Relaxed structures: amorphous SiO2/HfO2 with an oxide layer of 75% Y and 25% Yb

Each slab has the added oxide between SiO2 below and HfO2 above. Learned potentials melted, quenched and relaxed it. DFT then relaxed only its middle, for up to 12 steps.

A slab (Hf24O108Si24Y6Yb2), relaxed in r2SCAN:
164
Lattice="10.5 0 0 0 10.5 0 0 0 29" pbc="T T F"
O 3.771 7.743 5.168
O 9.585 5.311 5.271
O 9.933 0.17 5.446
O 9.465 2.635 5.394
O 1.26 6.575 5.445
O 5.697 9.625 5.448
O 1.648 9.165 5.545
O 7.476 1.032 5.808
O 9.752 8.157 5.824
O 6.062 6.858 5.939
Si 2.315 7.725 5.864
Si 10.224 6.617 6.009
Si 5.131 8.196 5.955
O 4.958 1.707 6.145
Si 9.016 1.282 6.162
Si 9.757 3.975 6.199
Si 0.182 9.459 6.161
Si 6.038 0.501 6.271
O 5.662 4.224 6.513
O 0.708 3.971 6.916
Si 4.71 3.021 7.083
O 3.136 3.356 7.111
Si 5.891 5.716 7.113
O 8.655 4.036 7.388
O 2.402 7.455 7.474
O 4.741 8.423 7.525
O 9.818 6.382 7.581
O 0.458 9.829 7.737
O 6.136 0.165 7.831
O 9.345 1.273 7.782
Si 1.774 3.389 7.981
O 4.539 5.926 8.004
O 7.151 5.95 8.102
Si 8.667 5.42 8.222
Si 3.788 7.325 8.281
O 1.317 1.88 8.412
Si 0.189 0.711 8.571
O 5.104 2.772 8.627
O 1.952 4.512 9.112
Si 5.972 0.122 9.458
O 8.929 5.075 9.761
O 3.22 6.958 9.804
Y 6.545 3.738 9.889
O 6.886 9.374 9.925
O 4.435 0.101 9.991
O 10.381 0.385 10.091
Si 2.09 5.768 10.127
O 0.671 6.506 10.228
O 8.75 7.516 10.298
O 6.676 1.372 10.355
Si 9.655 6.244 10.761
Si 7.349 8.134 10.871
O 4.92 4.449 11.016
O 6.14 7.112 10.984
O 3.384 2.277 11.24
O 8.306 2.984 11.307
O 2.148 10.468 11.349
Si 3.632 0.642 11.354
O 2.512 4.99 11.508
Si 0.606 0.449 11.568
Si 7.413 1.767 11.795
Si 3.646 3.761 11.794
O 0.485 1.902 12.177
O 9.689 5.664 12.219
Yb 4.892 6.254 12.412
O 7.801 8.62 12.356
O 10.254 9.849 12.448
O 4.488 0.254 12.64
O 7.884 0.565 12.787
O 6.255 2.441 12.777
Y 10.147 3.677 12.955
Si 8.796 9.655 13.105
O 6.461 5.179 13.226
O 3.898 4 13.35
Si 6.757 3.722 13.757
O 8.313 3.32 14.072
Yb 5.913 0.298 14.158
O 3.972 6.811 14.289
O 8.705 9.395 14.663
O 5.819 8.872 14.796
O 0.64 3.482 14.884
O 6.095 3.445 15.225
Y 4.308 4.84 15.316
Hf 4.38 8.019 15.885
Si 0.816 4.549 16.047
O 5.966 6.411 16.029
Y 7.531 8.067 16.019
O 6.599 0.858 16.091
Y 7.955 2.602 16.131
O 2.287 5.272 16.1
O 9.988 5.474 16.175
O 3.215 9.592 16.306
O 5.587 8.825 17.465
O 0.887 4.016 17.671
O 4.332 4.137 17.661
O 8.02 4.094 17.731
O 4.061 6.849 17.734
O 8.174 9.434 17.787
Hf 2.601 0.073 17.92
O 0.928 1.346 17.852
O 8.114 6.801 17.876
O 0.866 9.35 17.924
O 4.47 1.118 17.998
O 8.207 1.456 18.006
Y 6.21 5.438 18.002
Hf 6.354 0.177 18.067
Hf 2.677 5.396 18.241
Hf 9.678 5.45 18.217
O 0.963 6.551 18.153
Hf 9.816 0.062 18.408
Hf 4.45 2.712 19.34
O 2.953 9.172 19.316
Hf 0.992 2.713 19.404
Hf 4.657 8.06 19.389
Hf 7.949 2.856 19.491
Hf 1.062 8.023 19.46
Hf 8.002 8.095 19.486
O 6.172 3.835 19.562
O 2.691 3.894 19.598
O 9.747 3.926 19.614
O 6.309 9.286 19.721
O 2.67 1.395 19.822
O 6.317 1.395 19.801
O 6.23 6.715 19.824
O 9.746 9.183 19.832
O 9.828 1.393 19.934
O 2.804 6.676 19.919
O 9.683 6.683 19.909
O 1.003 2.558 21.527
O 4.508 2.557 21.521
O 8.007 2.558 21.524
O 1.008 7.809 21.538
O 4.51 7.81 21.538
O 8.011 7.812 21.539
O 1.007 0.031 21.725
O 4.507 0.03 21.724
O 8.007 0.031 21.732
O 1.009 5.283 21.725
O 4.509 5.283 21.721
O 8.008 5.285 21.726
Hf 2.757 1.147 22.008
Hf 6.257 1.146 22.009
Hf 9.756 1.149 22.013
Hf 2.759 6.4 22.018
Hf 6.258 6.401 22.018
Hf 9.759 6.401 22.02
Hf 1.007 3.811 23.111
Hf 4.507 3.81 23.106
Hf 8.006 3.81 23.11
Hf 1.007 9.065 23.12
Hf 4.507 9.064 23.121
Hf 8.007 9.063 23.124
O 2.758 2.518 23.477
O 6.256 2.516 23.478
O 9.754 2.518 23.485
O 2.759 4.959 23.539
O 6.255 4.957 23.539
O 9.757 4.958 23.539
O 2.757 7.771 23.491
O 6.259 7.768 23.493
O 9.76 7.77 23.495
O 2.757 10.214 23.542
O 6.254 10.212 23.545
O 9.758 10.213 23.546

A slab (Hf24O108Si24Y6Yb2), relaxed in r2SCAN:
164
Lattice="10.5 0 0 0 10.5 0 0 0 29" pbc="T T F"
O 0.125 0.099 5.091
O 0.422 7.996 5.149
O 2.744 9.601 5.298
O 8.546 9.056 5.395
O 8.246 1.367 5.516
Si 1.164 9.407 5.557
O 7.656 3.997 5.7
O 8.871 6.288 5.659
Si 9.131 0.048 5.798
Si 9.46 7.758 5.879
O 4.395 0.877 6.248
O 6.388 6.367 6.235
O 4.925 8.612 6.313
Si 7.702 5.45 6.434
Si 7.792 2.586 6.505
Si 3.871 9.848 6.483
O 3.899 6.18 6.956
Si 5.206 7.167 6.996
O 3.931 3.467 7.059
O 6.352 2.299 7.159
O 1.158 9.436 7.169
Si 4.771 2.083 7.291
O 9.299 10.493 7.428
O 9.624 7.905 7.515
O 8.867 2.793 7.717
Si 3.706 4.853 7.891
O 7.91 5.144 8.04
Si 10.282 9.322 7.975
O 3.472 9.816 8.071
O 2.251 5.004 8.59
O 5.641 7.363 8.561
O 4.45 1.598 8.805
Si 8.786 3.986 8.828
O 4.86 4.924 9.065
O 1.323 7.517 9.295
O 10.127 4.623 9.409
O 0.034 9.758 9.501
Si 2.085 6.204 9.723
Si 5.126 6.377 9.78
Y 2.514 9.261 9.836
O 8.116 3.207 10.085
O 3.576 6.877 10.159
Si 4.567 1.395 10.387
O 3.184 0.729 10.861
Si 10.32 5.111 10.947
O 5.908 0.558 10.994
O 1.372 5.503 11.022
O 9.742 1.188 11.117
O 6.053 6.327 11.08
Si 10.146 10.065 11.057
O 9.363 6.348 11.297
Si 8.87 2.556 11.362
O 4.996 2.685 11.384
O 9.082 9.009 11.631
O 1.073 9.91 11.745
O 9.861 3.789 11.894
Si 6.149 1.743 12.126
O 7.674 2.213 12.365
Si 9.09 7.545 12.386
Y 1.649 1.394 12.564
Si 6.21 6.549 12.726
O 1.919 3.542 12.828
O 7.61 7.364 12.985
O 3.282 5.839 13.104
O 5.081 7.68 13.12
O 10.085 7.34 13.624
O 5.717 1.415 13.663
O 6.18 5.277 13.66
Si 2.878 4.429 13.752
Si 3.756 7.188 13.91
O 2.581 8.279 13.872
O 0.08 1.721 14.019
O 3.113 1.128 14.103
O 4.254 3.599 14.139
Si 4.401 2.016 14.431
Y 0.062 3.944 14.425
Hf 0.952 8.196 15.048
O 2.06 4.633 15.13
O 10.058 9.531 15.273
O 4.115 6.707 15.449
O 8.65 4.747 15.463
Yb 5.683 4.712 15.77
Y 8.66 7.031 15.813
O 4.879 9.607 15.777
Hf 10.099 0.973 15.906
O 8.188 1.991 15.899
O 4.714 1.885 15.998
O 0.431 6.601 16.016
Yb 3.051 0.23 16.175
Y 6.503 0.62 16.212
O 10.288 3.069 16.302
O 6.621 6.471 16.285
O 7.339 9.009 16.347
Si 8.654 3.507 16.592
O 2.113 8.801 16.626
Hf 5.39 7.951 16.677
O 1.254 0.936 16.793
O 7.028 3.721 17.21
Y 2.286 5.725 17.168
O 4.202 4.517 17.468
O 9.179 0.29 17.871
O 9.059 7.628 17.963
O 3.91 7.362 18.061
O 3.504 0.084 18.221
O 9.143 3.89 18.203
Hf 7.863 9.252 18.297
O 6.349 0.183 18.398
O 6.28 8.039 18.622
Hf 2.437 8.816 18.634
O 1.824 4.316 18.838
O 1.329 7.056 18.805
O 5.713 2.566 19.303
Hf 7.3 3.727 19.251
Hf 4.041 3.941 19.359
Hf 4.769 0.65 19.607
Hf 0.096 3.841 19.645
O 6.058 5.276 19.583
Hf 10.114 7.461 19.633
O 0.793 9.422 19.588
Hf 10.105 0.552 19.659
O 0.77 2.036 19.736
Hf 5.035 7.036 19.77
O 9.292 5.635 20.14
O 8.783 9.182 20.144
O 3.483 2.129 20.156
O 8.647 2.287 20.162
O 3.569 5.717 20.201
O 3.874 9.05 20.155
O 4.839 0.418 21.77
O 10.092 0.419 21.782
O 4.839 3.925 21.775
O 10.091 3.921 21.783
O 4.839 7.417 21.772
O 10.092 7.416 21.782
O 2.312 0.418 21.968
O 7.564 0.419 21.972
O 2.31 3.921 21.963
O 7.565 3.92 21.973
O 2.309 7.415 21.969
O 7.563 7.419 21.975
Hf 3.429 2.171 22.25
Hf 8.682 2.169 22.263
Hf 3.43 5.669 22.255
Hf 8.681 5.671 22.266
Hf 3.427 9.167 22.252
Hf 8.68 9.169 22.264
Hf 0.847 0.417 23.363
Hf 6.09 0.418 23.357
Hf 0.847 3.918 23.364
Hf 6.093 3.919 23.36
Hf 0.845 7.416 23.367
Hf 6.089 7.418 23.361
O 4.797 2.17 23.724
O 10.051 2.169 23.737
O 4.795 5.678 23.733
O 10.049 5.675 23.743
O 4.796 9.17 23.725
O 10.052 9.17 23.736
O 1.994 2.171 23.779
O 7.238 2.169 23.784
O 1.994 5.664 23.787
O 7.237 5.667 23.788
O 1.995 9.166 23.785
O 7.238 9.169 23.788

A slab (Hf24O108Si24Y6Yb2), relaxed in r2SCAN:
164
Lattice="10.5 0 0 0 10.5 0 0 0 29" pbc="T T F"
O 7.008 1.477 5.167
O 7.602 4.289 5.2
O 7.91 9.407 5.252
O 3.692 1.853 5.367
O 8.846 6.849 5.425
O 3.615 4.779 5.467
O 2.352 7.379 5.543
O 5.194 10.15 5.571
O 0.074 8.82 5.775
Si 6.789 10.482 5.811
Si 7.038 2.917 5.937
O 2.514 9.981 5.869
Si 9.007 8.393 5.978
Si 3.836 0.393 6.121
Si 3.943 3.288 6.122
Si 7.943 5.652 6.072
Si 2.973 6.073 6.29
Si 1.629 8.667 6.263
O 6.534 6.389 6.384
O 5.534 3.272 6.477
O 1.665 5.462 7.041
O 8.116 2.613 7.103
O 4.109 6.675 7.296
O 2.869 3.189 7.351
O 8.678 5.124 7.436
O 6.96 10.434 7.432
O 8.649 8.45 7.576
O 3.984 0.674 7.726
O 0.127 3.354 7.655
Si 5.672 6.67 7.716
Si 1.584 4.051 7.819
O 1.655 8.47 7.889
Si 9.042 3.619 7.95
O 6.181 8.06 8.411
Si 7.398 9.168 8.352
O 5.913 5.393 8.684
Si 3.488 0.64 9.251
O 1.726 4.386 9.424
O 2.021 1.362 9.459
O 8.675 3.364 9.505
Si 1.936 8.61 9.479
O 3.234 9.614 9.702
O 7.807 9.6 9.818
O 2.503 7.184 10.015
O 4.597 1.425 10.128
Si 5.97 5.237 10.299
O 0.658 9.044 10.314
O 10.064 1.454 10.642
O 5.873 3.643 10.557
O 7.264 1.445 10.83
Si 8.725 2.378 10.77
O 4.715 6.069 10.83
Si 1.216 1.474 10.854
Si 1.454 4.44 11.008
Si 5.625 2.163 11.127
O 7.246 5.912 11.065
Si 7.21 10.176 11.189
Si 3.319 6.666 11.295
O 10.455 4.887 11.406
O 1.621 2.905 11.566
O 5.741 9.886 11.613
O 2.478 5.363 11.873
O 1.639 0.479 12.034
O 8.682 3.153 12.174
Y 0.076 9.43 12.344
O 8.358 10.01 12.285
O 3.447 7.685 12.528
O 5.339 2 12.674
Si 7.221 5.921 12.719
Si 9.681 4.361 12.765
O 6.17 4.819 13.134
O 8.732 5.583 13.262
Y 4.294 9.667 13.333
O 6.843 7.352 13.379
O 0.682 7.858 13.771
O 0.137 3.782 13.878
O 10.186 0.46 13.983
Y 1.355 1.905 14.001
Yb 8.149 0.24 14.295
Y 5.415 3.429 14.417
O 3.019 0.515 14.484
Y 2.717 6.69 14.502
O 6.188 9.546 14.574
O 3.206 3.207 14.793
Si 6.926 8.119 14.822
O 8.495 8.655 14.992
O 3.498 8.509 15.13
O 7.273 1.912 15.204
O 4.356 5.55 15.365
Hf 10.314 7.923 15.501
O 6.629 7.213 16.102
O 1.01 6.48 16.197
O 0.697 9.486 16.242
O 6.526 4.203 16.333
Yb 2.789 10.102 16.268
O 1.194 2.064 16.417
Hf 2.912 3.103 16.669
Hf 7.744 2.858 16.837
Hf 5.371 5.895 16.994
O 3.729 1.368 17.4
O 9.31 3.865 17.676
O 9.584 7.752 17.661
O 9.371 0.879 17.836
O 1.476 4.28 17.841
O 4.147 4.308 17.784
O 4.275 7.378 17.76
Hf 0.602 6.208 18.2
Hf 0.126 9.57 18.207
Hf 0.388 2.424 18.27
O 1.514 8.13 18.543
O 1.515 0.393 18.577
O 7.239 2.497 18.744
O 7.059 5.712 18.753
O 7.063 9.728 19.022
Y 7.929 7.753 19.251
Hf 3.328 1.005 19.415
Hf 3.325 7.664 19.423
Hf 8.131 0.733 19.481
O 1.96 2.596 19.53
Hf 3.131 4.349 19.508
Hf 8.277 4.334 19.459
O 1.96 6.018 19.621
O 9.621 5.878 19.736
O 4 9.593 19.838
O 9.546 9.605 19.916
O 4.413 2.587 19.993
O 9.597 2.557 19.951
O 4.408 5.992 20.02
O 3.15 0.803 21.57
O 8.399 0.785 21.569
O 3.15 4.297 21.563
O 8.399 4.286 21.564
O 3.149 7.805 21.566
O 8.399 7.789 21.567
O 0.429 0.796 21.765
O 5.679 0.794 21.762
O 0.429 4.293 21.765
O 5.679 4.294 21.759
O 0.427 7.798 21.766
O 5.679 7.797 21.761
Hf 4.564 2.544 22.048
Hf 4.567 6.045 22.044
Hf 9.817 6.043 22.05
Hf 9.815 2.543 22.05
Hf 4.562 9.546 22.051
Hf 9.813 9.546 22.053
Hf 7.152 4.288 23.149
Hf 1.899 0.798 23.156
Hf 7.148 0.789 23.153
Hf 1.904 4.296 23.151
Hf 1.901 7.799 23.153
Hf 7.15 7.789 23.152
O 8.444 2.537 23.521
O 3.197 2.552 23.525
O 3.2 6.049 23.517
O 8.449 6.033 23.522
O 8.444 9.534 23.527
O 3.195 9.55 23.526
O 0.754 2.548 23.581
O 6.003 2.542 23.576
O 0.759 6.048 23.576
O 6.006 6.042 23.573
O 6.002 9.542 23.579
O 0.752 9.551 23.582

A slab (Hf24O108Si24Y6Yb2), relaxed in r2SCAN:
164
Lattice="10.5 0 0 0 10.5 0 0 0 29" pbc="T T F"
O 9.705 2.914 5.234
O 0.666 5.363 5.152
O 2.442 7.147 5.521
O 4.953 0.424 5.592
O 10.183 0.298 5.661
O 7.594 1.298 5.672
O 0.193 8.203 5.758
O 2.316 9.972 5.758
Si 9.18 1.547 6.01
Si 10.303 4.247 5.967
O 4.221 5.457 6
Si 0.956 6.766 5.975
O 5.508 2.968 6.128
O 4.506 8.368 6.22
Si 0.749 9.684 6.224
Si 6.073 1.426 6.274
O 6.653 5.391 6.265
Si 3.874 9.891 6.295
O 9.153 5.271 6.426
Si 3.725 6.947 6.457
Si 5.353 4.503 6.645
O 0.578 3.699 7.289
Si 7.882 5.614 7.271
O 9.308 1.839 7.609
O 0.909 6.389 7.574
O 6.154 0.969 7.84
O 7.91 7.113 7.921
O 0.769 9.697 7.857
O 3.804 10.355 7.859
O 3.369 6.848 8.054
O 5.13 4.514 8.266
Si 10.492 2.656 8.384
O 7.689 4.542 8.492
Si 4.909 0.551 8.809
O 1.204 1.643 8.762
Si 2.011 6.292 8.76
Si 0.88 0.085 9.22
Si 6.332 4.747 9.398
O 2.053 4.817 9.442
O 9.717 3.364 9.566
Si 8.053 7.109 9.591
O 4.415 1.769 9.788
O 5.404 9.876 9.802
O 1.512 7.318 9.878
O 7.74 8.618 10.017
O 9.966 0.074 10.1
O 6.745 6.202 10.056
O 2.008 10.065 10.25
O 9.523 6.823 10.32
O 5.962 3.732 10.576
Si 6.589 9.434 10.763
Si 1.971 4.413 11.018
Si 4.703 2.798 11.056
Si 0.478 6.994 11.106
O 7.447 0.263 11.233
Si 9.71 3.388 11.155
Si 9.076 0.384 11.421
O 3.39 3.755 11.372
O 0.817 3.349 11.457
O 8.732 4.577 11.568
O 9.231 1.975 11.805
O 1.342 5.728 11.793
Si 2.042 9.477 11.771
O 0.729 8.402 11.926
O 6.048 8.618 12.033
O 3.342 8.558 12.057
O 5.051 2.152 12.483
O 1.824 0.161 12.853
O 9.409 10.284 12.866
Si 4.689 8.742 12.972
Si 8.709 5.171 13.117
O 9.741 6.429 13.175
O 4.705 10.267 13.437
Y 6.665 0.803 13.765
O 9.381 3.794 13.812
Yb 3.339 1.45 13.913
O 7.31 5.433 13.865
Yb 10.378 1.627 13.993
O 1.619 2.814 14.237
O 4.847 7.66 14.154
Y 0.035 8.518 14.158
Y 0.753 4.989 14.613
O 1.566 7.127 14.577
O 8.572 1.442 15.225
O 6.641 9.823 15.261
O 0.436 0.071 15.419
O 5.755 1.885 15.38
Y 7.373 3.81 15.43
O 8.881 8.574 15.521
Y 6.789 7.556 15.561
O 3.32 0.393 15.713
Y 3.365 7.064 15.77
O 9.235 5.121 15.951
O 2.311 5.105 16.055
O 5.662 5.654 16.206
Hf 8.878 10.309 16.481
Hf 5.38 0.148 16.727
O 4.989 8.508 16.956
Hf 1.904 10.381 17.008
O 2.297 8.456 17.201
O 0.275 3.787 17.615
O 7.303 4.044 17.637
O 10.46 9.713 17.711
O 7.288 9.845 17.669
O 3.764 3.63 17.792
O 8.005 6.897 17.774
Hf 9.148 5.251 17.864
Hf 2.027 4.855 17.956
Hf 5.281 5.169 18.084
O 3.766 0.106 18.164
O 3.44 6.303 18.174
O 5.707 1.573 18.31
O 1.726 1.423 18.413
O 8.949 1.546 18.446
O 0.403 6.303 18.382
Hf 3.947 8.314 18.773
Hf 3.727 2.093 19.025
Hf 0.362 8.217 18.99
Hf 7.18 8.271 19.027
Hf 0.134 2.461 19.076
Hf 7.288 2.562 19.057
O 5.669 6.832 19.058
O 1.993 3.636 19.623
O 5.612 3.785 19.614
O 9.03 3.901 19.574
O 9.046 8.792 19.64
O 2.077 8.955 19.615
O 5.515 9.275 19.635
O 0.28 2.575 21.202
O 3.783 2.572 21.197
O 7.282 2.576 21.196
O 0.289 7.825 21.184
O 3.783 7.824 21.195
O 7.282 7.826 21.187
O 0.288 5.1 21.386
O 3.786 5.1 21.387
O 7.286 5.103 21.385
O 0.286 10.355 21.381
O 3.788 10.351 21.393
O 7.284 10.353 21.388
Hf 2.037 3.984 21.68
Hf 5.536 3.986 21.676
Hf 9.035 3.988 21.681
Hf 2.035 9.237 21.672
Hf 5.536 9.238 21.678
Hf 9.036 9.241 21.666
Hf 0.285 1.32 22.782
Hf 3.787 1.323 22.782
Hf 7.286 1.325 22.78
Hf 0.289 6.577 22.77
Hf 3.787 6.571 22.777
Hf 7.287 6.576 22.773
O 2.03 7.869 23.147
O 5.539 7.866 23.15
O 9.037 7.871 23.137
O 2.032 0.174 23.201
O 5.538 0.175 23.209
O 9.038 0.176 23.198
O 2.035 2.617 23.156
O 5.534 2.617 23.151
O 9.029 2.62 23.158
O 2.038 5.426 23.202
O 5.537 5.425 23.201
O 9.038 5.431 23.2

A slab (Hf24O108Si24Y6Yb2), relaxed in r2SCAN:
164
Lattice="10.5 0 0 0 10.5 0 0 0 30" pbc="T T F"
O 9.567 7.525 5.485
O 6.724 8.22 5.464
O 1.742 6.793 5.941
O 4.538 7.1 5.984
Si 8.147 7.855 6.253
Si 5.357 8.448 6.402
Si 0.199 6.823 6.463
O 7.968 3.675 6.633
O 10.166 5.298 6.713
Si 3.17 6.574 6.713
O 4.016 9.436 6.744
O 6.979 1.038 6.926
O 5.403 3.307 6.913
O 3.407 5.007 6.965
O 8.493 9.266 7.035
O 7.877 6.436 7.098
Si 6.842 2.643 7.261
Si 8.683 5.002 7.319
Si 7.304 10.127 7.746
O 6.141 8.973 7.759
Si 4.506 4.257 7.88
O 0.11 7.643 7.865
O 3.148 7.397 8.118
Si 3.329 9.028 8.192
O 1.824 9.548 8.442
O 5.345 5.358 8.794
O 6.963 2.756 8.871
O 3.683 3.305 8.891
O 8.854 4.557 8.892
Si 0.592 8.653 9.029
O 7.638 0.006 9.273
O 9.391 1.949 9.519
O 4.172 9.455 9.508
O 10.077 9.801 9.512
Si 8.363 3.187 9.631
Si 9.021 0.407 10.058
O 1.073 7.823 10.31
Si 5.346 5.719 10.392
Si 3.697 3.179 10.523
O 5.26 7.32 10.573
Si 4.56 8.734 10.897
O 4.847 2.084 10.966
O 4.133 4.753 11.07
O 2.333 2.769 11.244
O 8.232 3.423 11.213
O 6.673 5.388 11.193
O 8.94 0.373 11.638
O 5.387 9.932 11.633
O 3.27 8.192 11.75
Si 1.645 8.172 11.769
O 9.146 5.79 11.975
Si 5.194 0.993 12.123
Si 7.861 4.747 12.073
O 1.205 9.505 12.519
Y 1.541 1.211 12.576
O 1.133 6.813 12.585
O 3.789 0.919 13.039
O 6.329 1.487 13.137
Si 10.236 6.084 13.099
O 10.245 2.052 13.548
Y 2.904 5.086 13.507
O 7.545 4.407 13.582
Y 8.376 0.625 13.741
O 0.368 4.716 13.696
O 7.229 8.275 13.959
O 2.071 2.948 14.183
O 9.695 6.981 14.305
Si 0.461 3.235 14.379
O 4.619 9.376 14.378
Si 3.867 0.297 14.594
O 4.622 4.736 14.585
O 9.579 9.446 14.581
Si 8.644 8.15 14.837
Y 6.226 3.284 14.851
O 2.582 6.672 14.926
O 2.296 0.122 14.981
Y 1.248 8.513 15.049
Si 6.042 8.83 15.007
O 8.08 1.996 15.463
O 4.477 1.377 15.645
O 6.778 10.145 15.582
O 0.256 3.179 15.966
O 5.635 7.646 16.021
O 8.296 7.825 16.342
Yb 2.244 2.082 16.469
Y 4.066 5.966 16.459
Hf 9.22 2.198 17.032
O 3.238 3.873 16.97
O 0.75 8.311 17.005
O 10.382 0.642 17.126
O 6.524 3.397 17.086
Yb 6.145 0.943 17.222
Hf 6.92 7.845 17.809
O 5.64 9.457 18.019
O 5.698 6.162 18.139
O 8.029 1.148 18.298
Hf 10.403 9.42 18.336
O 9.053 3.861 18.365
O 3.023 6.197 18.422
O 1.706 2.354 18.458
O 8.085 6.228 18.614
Hf 6.934 4.457 18.755
O 4.835 1.176 18.896
Hf 2.819 4.078 18.934
O 8.458 8.795 18.91
O 1.582 10.114 19.043
O 0.986 4.925 19.193
O 4.893 4.144 19.406
Si 10.098 4.189 19.615
O 0.056 7.744 19.868
Hf 4.951 9.658 19.892
Hf 1.896 6.948 19.966
O 6.271 7.979 20.034
Hf 4.927 6.366 20.099
O 3.61 8.055 20.111
Hf 1.548 1.226 20.169
O 7.01 2.894 20.153
Hf 8.57 7.166 20.244
Hf 8.375 1.345 20.273
O 10.175 2.688 20.261
Hf 4.983 2.32 20.463
O 3.023 2.774 20.523
O 10.067 0.217 20.628
O 6.584 0.257 20.73
O 9.609 5.32 20.679
O 6.695 5.522 20.707
O 3.358 0.214 20.794
O 3.111 5.489 20.772
O 1.402 1.424 22.35
O 4.913 1.426 22.347
O 8.407 1.431 22.347
O 1.41 6.674 22.342
O 4.905 6.676 22.344
O 8.405 6.679 22.341
O 1.407 4.145 22.538
O 4.906 4.147 22.534
O 8.406 4.152 22.542
O 1.405 9.397 22.539
O 4.906 9.398 22.543
O 8.405 9.402 22.538
Hf 3.155 0.011 22.83
Hf 6.656 0.017 22.832
Hf 10.155 0.017 22.831
Hf 3.156 5.263 22.825
Hf 6.655 5.265 22.824
Hf 10.158 5.263 22.825
Hf 1.405 2.678 23.933
Hf 4.907 2.679 23.929
Hf 8.406 2.679 23.933
Hf 1.405 7.924 23.928
Hf 4.905 7.926 23.931
Hf 8.405 7.929 23.926
O 3.158 1.382 24.299
O 6.66 1.384 24.307
O 10.153 1.383 24.308
O 3.156 6.63 24.3
O 6.655 6.633 24.299
O 10.158 6.633 24.296
O 3.157 3.824 24.355
O 6.654 3.827 24.354
O 10.157 3.826 24.356
O 3.152 9.073 24.358
O 6.656 9.075 24.356
O 10.154 9.074 24.355

A slab (Hf24O108Si24Y6Yb2), relaxed in r2SCAN:
164
Lattice="10.5 0 0 0 10.5 0 0 0 29" pbc="T T F"
O 8.241 4.316 5.057
O 5.349 4.508 5.19
O 0.232 5.026 5.176
O 10.277 2.437 5.579
O 2.716 5.594 5.59
O 0.695 7.567 5.647
Si 9.689 3.949 5.763
O 0.072 10.287 5.825
Si 6.854 4.629 5.872
O 8.18 1.117 6.019
Si 1.188 6.043 5.994
O 2.595 9.152 6.006
Si 3.985 4.705 6.115
O 5.634 1.477 6.239
Si 0.996 9.025 6.313
Si 9.772 1.103 6.377
O 3.477 3.138 6.354
O 6.851 6.189 6.382
O 5.046 8.304 6.818
Si 7.044 1.832 6.934
O 6.988 3.467 7.023
Si 4.295 1.884 7.051
Si 3.743 9.258 7.155
Si 5.669 6.847 7.321
O 3.729 0.395 7.368
O 9.613 4.097 7.39
O 4.532 5.652 7.366
O 0.929 5.877 7.605
O 0.747 9.041 7.924
O 9.845 1.242 8.028
O 7.288 1.22 8.43
O 4.702 2.615 8.435
Si 10.188 5.199 8.428
O 3.22 8.6 8.548
O 8.946 6.193 8.713
O 6.398 7.083 8.746
Si 8.729 1.046 9.202
Si 1.776 9.049 9.248
O 2.374 3.686 9.447
Si 7.681 6.609 9.618
O 1.849 0.17 9.712
Si 3.907 3.195 9.676
O 8.733 10.017 9.752
O 0.064 4.689 9.944
O 4.803 4.414 10.152
O 9.001 2.05 10.414
O 7.279 5.267 10.501
Si 1.541 4.417 10.648
O 1.651 8.224 10.606
O 3.73 1.983 10.725
O 8.075 7.702 10.705
Si 2.842 0.647 10.885
Si 8.113 9.281 11.057
O 3.896 9.922 11.053
Si 5.884 4.77 11.276
O 2.328 5.604 11.274
O 6.558 9.77 11.252
Y 8.81 3.764 11.693
O 1.061 3.402 11.892
O 6.451 3.411 11.969
Yb 3.208 7.337 11.971
Si 5.185 9.9 12.065
O 5.155 5.853 12.211
O 1.996 1.046 12.266
O 8.955 9.592 12.368
O 5.121 0.785 12.921
Y 10.185 0.641 13.049
Si 1.968 2.582 13.042
O 4.754 8.726 13.071
O 8.523 2.03 13.184
O 8.324 5.016 13.371
Hf 6.609 2.027 13.583
O 3.299 3.298 13.575
O 2.995 6.597 13.947
Yb 4.445 5.052 14.123
O 1.051 2.21 14.303
O 6.381 3.667 14.687
Si 7.56 4.865 14.755
O 6.573 0.676 15.043
O 6.362 6.066 14.983
O 2.22 9.615 14.954
Y 4.373 10.124 14.961
O 10.055 10.262 15.029
O 0.846 5.048 15.916
Y 2.172 6.708 15.923
O 7.773 8.048 15.931
Si 0.928 9.897 15.864
O 8.49 4.762 16.034
O 5.094 8.259 16.044
Y 8.054 10.085 16.03
Si 6.404 7.268 16.075
O 3.981 1.389 16.165
Y 2.385 2.976 16.155
O 3.71 4.93 16.173
O 0.619 8.445 16.605
O 1.055 0.578 16.983
Hf 10.031 4.753 17.336
O 6.127 6.646 17.61
O 0.859 3.185 17.748
O 6.276 10.051 17.797
O 3.482 6.914 17.875
O 3.624 9.941 17.915
O 8.882 2.991 17.967
O 4.216 3.122 18.02
O 8.86 6.541 18
O 9.112 10.085 18.027
Hf 4.777 1.228 18.106
Hf 4.621 4.997 18.114
Hf 4.941 8.437 18.261
Hf 10.36 1.532 18.356
O 0.8 6.22 18.4
Hf 10.141 8.044 18.352
O 6.51 1.546 19.195
O 6.405 4.705 19.165
Hf 7.55 6.465 19.481
O 1.203 8.518 19.487
Hf 7.603 10.142 19.473
Hf 7.702 3.139 19.558
Hf 2.357 6.755 19.569
O 6.453 8.291 19.609
Hf 2.421 10.192 19.595
O 1.071 1.05 19.729
O 3.654 5.197 19.833
O 3.894 1.054 19.91
O 8.903 1.33 19.981
O 8.843 4.866 20.014
O 3.728 8.344 19.991
O 8.916 8.336 19.96
O 2.516 3.099 21.623
O 7.765 3.093 21.623
O 2.515 6.594 21.623
O 7.764 6.597 21.623
O 2.514 10.093 21.622
O 7.764 10.095 21.624
O 5.044 3.094 21.821
O 10.295 3.094 21.819
O 5.043 6.596 21.818
O 10.293 6.59 21.82
O 5.045 10.095 21.82
O 10.291 10.093 21.82
Hf 3.932 1.344 22.104
Hf 9.18 1.344 22.105
Hf 3.93 4.845 22.106
Hf 9.18 4.842 22.106
Hf 3.93 8.345 22.105
Hf 9.179 8.341 22.105
Hf 1.268 3.094 23.209
Hf 6.517 3.094 23.21
Hf 1.267 6.591 23.209
Hf 6.516 6.595 23.208
Hf 1.266 10.092 23.206
Hf 6.518 10.094 23.21
O 0.123 1.344 23.632
O 2.564 1.346 23.575
O 5.372 1.344 23.635
O 7.814 1.347 23.581
O 0.121 4.842 23.636
O 2.564 4.847 23.581
O 5.37 4.846 23.633
O 7.811 4.845 23.578
O 0.123 8.342 23.63
O 2.565 8.344 23.58
O 5.373 8.347 23.632
O 7.815 8.344 23.581
